Relaxed structures: P63/mmc Mg(10-10) on I4/m Ga2Te5(100)

7 cells of Mg(10-10) on 2 of Ga2Te5(100), with [2-423] along [010]; the film is strained by −0.4% and −4.1% in the plane and +1.7% along its normal. The learned potential PET-MAD placed the film on the substrate, for up to three pairs of terminations. DFT then relaxed up to 6 Å on each side of the interface, with the rest of the substrate held and the rest of the film rigid, and the same atoms of each slab alone.

The interface (Ga24Mg70Te60), relaxed in r2SCAN+rVV10:
154
Lattice="0 8.0161 0 -13.7225 0 0 0 0 50.4" pbc="T T F"
Te -6.863 6.47 6.778
Te -0.002 6.47 6.778
Te -10.294 1.285 6.859
Te -3.433 1.285 6.859
Ga -12.055 7.83 8.184
Ga -8.532 7.83 8.186
Ga -5.193 7.83 8.184
Ga -1.67 7.83 8.186
Te -10.29 3.82 8.462
Te -3.429 3.82 8.462
Te -6.862 1.382 9.571
Te -0.001 1.382 9.571
Te -10.294 6.614 9.783
Te -3.432 6.614 9.783
Te -6.862 5.334 10.733
Te -0.001 5.334 10.733
Te -10.293 2.45 10.874
Te -3.432 2.45 10.874
Te -6.861 0 12.221
Te 0 0 12.221
Ga -12.007 4.008 12.221
Ga -8.577 4.008 12.221
Ga -5.146 4.008 12.221
Ga -1.715 4.008 12.221
Te -10.292 5.493 13.585
Te -3.431 5.493 13.585
Te -6.861 2.644 13.706
Te 0 2.644 13.706
Te -10.292 1.364 14.744
Te -3.431 1.364 14.744
Te -6.861 6.531 14.866
Te 0 6.531 14.866
Ga -12.007 0 16.229
Ga -8.577 0 16.229
Ga -5.146 0 16.229
Ga -1.715 0 16.229
Te -10.292 4.008 16.229
Te -3.431 4.008 16.229
Te -6.861 1.485 17.593
Te 0 1.485 17.593
Te -10.292 6.652 17.714
Te -3.431 6.652 17.714
Te -6.861 5.372 18.752
Te 0 5.372 18.752
Te -10.292 2.523 18.874
Te -3.431 2.523 18.874
Te -6.861 0 20.237
Te 0 0 20.237
Ga -12.007 4.008 20.237
Ga -8.577 4.008 20.237
Ga -5.146 4.008 20.237
Ga -1.715 4.008 20.237
Te -10.292 5.493 21.601
Te -3.431 5.493 21.601
Te -6.861 2.644 21.722
Te 0 2.644 21.722
Te -10.292 1.364 22.76
Te -3.431 1.364 22.76
Te -6.861 6.531 22.882
Te 0 6.531 22.882
Ga -12.007 0 24.245
Ga -8.577 0 24.245
Ga -5.146 0 24.245
Ga -1.715 0 24.245
Te -10.292 4.008 24.245
Te -3.431 4.008 24.245
Te -6.855 1.396 25.638
Te -10.276 6.61 25.716
Te -3.439 6.647 25.715
Te -13.717 1.066 25.961
Te -13.581 5.57 26.728
Te -10.235 2.297 26.782
Te -3.33 2.672 26.944
Ga -12.65 3.235 27.134
Te -7.044 5.536 27.447
Ga -1.774 4.506 28.109
Ga -8.402 3.431 28.322
Ga -5.117 4 28.296
Te -6.361 2.129 29.746
Te -0.261 2.885 29.656
Te -3.627 5.759 29.724
Te -9.215 7.687 30.072
Te -10.277 4.047 30.236
Mg -6.695 6.294 30.237
Te -0.176 7.365 30.289
Mg -11.533 6.774 31.441
Mg -4.363 0.051 31.486
Mg -2.341 2.355 31.561
Mg -0.249 4.842 31.614
Mg -10.156 1.585 31.726
Mg -7.881 3.608 31.716
Mg -13.085 1.571 32.443
Mg -7.233 0.649 32.547
Mg -5.13 2.803 32.626
Mg -3.341 5.131 32.577
Mg -8.893 6.229 32.661
Mg -1.503 7.498 32.747
Mg -11.205 4.083 32.936
Mg -10.971 0.097 34.338
Mg -1.158 3.533 34.281
Mg -5.145 7.015 34.322
Mg -8.981 2.402 34.443
Mg -6.979 4.663 34.398
Mg -12.989 5.897 34.439
Mg -3.175 1.262 34.466
Mg -0.246 0.654 35.408
Mg -6.078 1.78 35.434
Mg -4.122 4.08 35.427
Mg -8.044 7.531 35.417
Mg -11.995 2.914 35.52
Mg -9.985 5.22 35.463
Mg -2.211 6.348 35.463
Mg -4.114 0.075 37.258
Mg -9.995 1.22 37.258
Mg -2.153 2.365 37.258
Mg -8.034 3.51 37.258
Mg -0.193 4.656 37.258
Mg -6.074 5.801 37.258
Mg -11.955 6.946 37.258
Mg -7.056 0.647 38.229
Mg -12.937 1.792 38.229
Mg -5.095 2.937 38.229
Mg -10.976 4.082 38.229
Mg -3.135 5.227 38.229
Mg -9.016 6.372 38.229
Mg -1.174 7.518 38.229
Mg -10.974 0.075 40.042
Mg -3.132 1.22 40.042
Mg -9.013 2.365 40.042
Mg -1.172 3.511 40.042
Mg -7.053 4.656 40.042
Mg -12.934 5.801 40.042
Mg -5.093 6.946 40.042
Mg -0.193 0.647 40.987
Mg -6.074 1.792 40.987
Mg -11.955 2.937 40.987
Mg -4.113 4.082 40.987
Mg -9.994 5.227 40.987
Mg -2.153 6.373 40.987
Mg -8.034 7.518 40.987
Mg -4.113 0.07 42.866
Mg -9.994 1.215 42.866
Mg -2.152 2.361 42.866
Mg -8.033 3.506 42.866
Mg -0.192 4.651 42.866
Mg -6.073 5.796 42.866
Mg -11.954 6.941 42.866
Mg -7.052 0.644 43.725
Mg -12.933 1.789 43.725
Mg -5.092 2.934 43.725
Mg -10.973 4.079 43.725
Mg -3.131 5.224 43.725
Mg -9.012 6.369 43.725
Mg -1.171 7.514 43.725

The strained slab of P63/mmc Mg(10-10) alone (Mg70), relaxed in r2SCAN+rVV10:
70
Lattice="0 8.0161 0 -13.7225 0 0 0 0 25.6" pbc="T T F"
Mg -4.126 0.104 6.732
Mg -10.007 1.25 6.732
Mg -2.166 2.395 6.732
Mg -8.046 3.54 6.732
Mg -0.205 4.685 6.732
Mg -6.086 5.83 6.732
Mg -11.967 6.975 6.732
Mg -7.067 0.677 7.616
Mg -12.948 1.822 7.616
Mg -5.106 2.967 7.616
Mg -10.987 4.113 7.616
Mg -3.146 5.258 7.616
Mg -9.027 6.403 7.616
Mg -1.185 7.548 7.616
Mg -10.989 0.105 9.521
Mg -3.147 1.25 9.521
Mg -9.028 2.396 9.521
Mg -1.187 3.541 9.521
Mg -7.068 4.686 9.521
Mg -12.949 5.831 9.521
Mg -5.108 6.976 9.521
Mg -0.207 0.678 10.474
Mg -6.088 1.823 10.474
Mg -11.969 2.968 10.474
Mg -4.128 4.114 10.474
Mg -10.009 5.259 10.474
Mg -2.167 6.404 10.474
Mg -8.048 7.549 10.474
Mg -4.129 0.105 12.314
Mg -10.01 1.25 12.314
Mg -2.169 2.396 12.314
Mg -8.05 3.541 12.314
Mg -0.208 4.686 12.314
Mg -6.089 5.831 12.314
Mg -11.97 6.976 12.314
Mg -7.071 0.677 13.285
Mg -12.952 1.822 13.285
Mg -5.111 2.967 13.285
Mg -10.992 4.112 13.285
Mg -3.15 5.258 13.285
Mg -9.031 6.403 13.285
Mg -1.19 7.548 13.285
Mg -10.989 0.105 15.098
Mg -3.148 1.251 15.098
Mg -9.029 2.396 15.098
Mg -1.187 3.541 15.098
Mg -7.068 4.686 15.098
Mg -12.949 5.831 15.098
Mg -5.108 6.976 15.098
Mg -0.208 0.677 16.043
Mg -6.089 1.822 16.043
Mg -11.97 2.967 16.043
Mg -4.129 4.113 16.043
Mg -10.01 5.258 16.043
Mg -2.168 6.403 16.043
Mg -8.049 7.548 16.043
Mg -4.128 0.101 17.922
Mg -10.009 1.246 17.922
Mg -2.168 2.391 17.922
Mg -8.049 3.536 17.922
Mg -0.207 4.681 17.922
Mg -6.088 5.826 17.922
Mg -11.97 6.971 17.922
Mg -7.067 0.674 18.782
Mg -12.948 1.819 18.782
Mg -5.107 2.964 18.782
Mg -10.988 4.109 18.782
Mg -3.147 5.255 18.782
Mg -9.028 6.4 18.782
Mg -1.186 7.545 18.782
